Relaxed point defects in HgCdTe2 (R3m)

Each is one defect in a periodic cell, named by the atoms that it adds and removes. Nearby atoms may have rearranged, and its site needn't be the most stable one. Unless it was free, the lattice is the bulk crystal's, which may come from another functional.

One interstitial Li atom (Cd16Hg16LiTe32), relaxed in r2SCAN+rVV10 with the lattice free:
65
Lattice="-9.2507 -5.3409 -7.5467 0 -10.6818 7.5467 -18.5015 -10.6818 7.5467" pbc="T T T"
Te -11.562 -9.331 -4.723
Li -11.562 -9.331 -1.81
Te -13.919 -10.692 -0.95
Te -9.204 -10.692 -0.95
Te -6.936 -6.66 -0.976
Hg -13.855 -15.996 -0.001
Hg -9.269 -15.996 -0.001
Hg -11.562 -12.025 -0.011
Hg -9.228 -7.984 -0.011
Hg -4.643 -7.984 -0.001
Hg -6.936 -4.013 -0.001
Hg -16.35 -12.095 0.053
Te -25.435 -20.006 2.827
Te -16.19 -20.006 2.827
Te -23.115 -16.001 2.82
Te -18.51 -16.001 2.82
Te -13.882 -16.008 2.827
Te -9.242 -16.008 2.827
Te -11.562 -11.992 2.818
Te -9.257 -8 2.818
Te -4.619 -8.002 2.827
Te -20.812 -20.018 2.859
Te -16.183 -11.999 2.859
Te -6.941 -11.999 2.859
Cd -25.42 -17.332 3.743
Cd -16.205 -17.332 3.743
Cd -11.562 -17.312 3.746
Cd -13.859 -13.341 3.742
Cd -9.265 -13.341 3.742
Cd -6.94 -9.315 3.742
Cd -9.237 -5.336 3.742
Cd -4.65 -5.34 3.746
Cd -20.812 -17.339 3.769
Cd -18.502 -13.338 3.769
Cd -4.621 -13.338 3.769
Cd -11.562 -9.331 3.771
Te -23.103 -21.324 6.567
Te -18.522 -21.324 6.567
Te -20.812 -17.371 6.595
Te -16.188 -17.342 6.571
Te -11.562 -17.291 6.597
Te -18.475 -13.322 6.595
Te -13.906 -13.329 6.567
Te -9.217 -13.329 6.567
Te -4.649 -13.322 6.595
Te -16.197 -9.362 6.567
Te -6.927 -9.362 6.567
Te -11.562 -9.331 6.59
Te -2.311 -9.332 6.571
Hg -20.812 -14.672 7.388
Hg -20.812 -22.685 7.528
Hg -18.48 -18.666 7.546
Hg -13.895 -18.666 7.535
Hg -16.187 -14.694 7.546
Hg -13.873 -10.665 7.528
Hg -9.251 -10.665 7.528
Hg -25.275 -22.777 7.6
Hg -11.562 -14.484 7.6
Te -20.812 -22.695 10.367
Te -18.505 -18.683 10.373
Te -13.867 -18.682 10.365
Cd -20.812 -20.033 11.29
Cd -16.184 -19.997 11.289
Cd -18.474 -16.022 11.293
Cd -13.887 -16.018 11.289
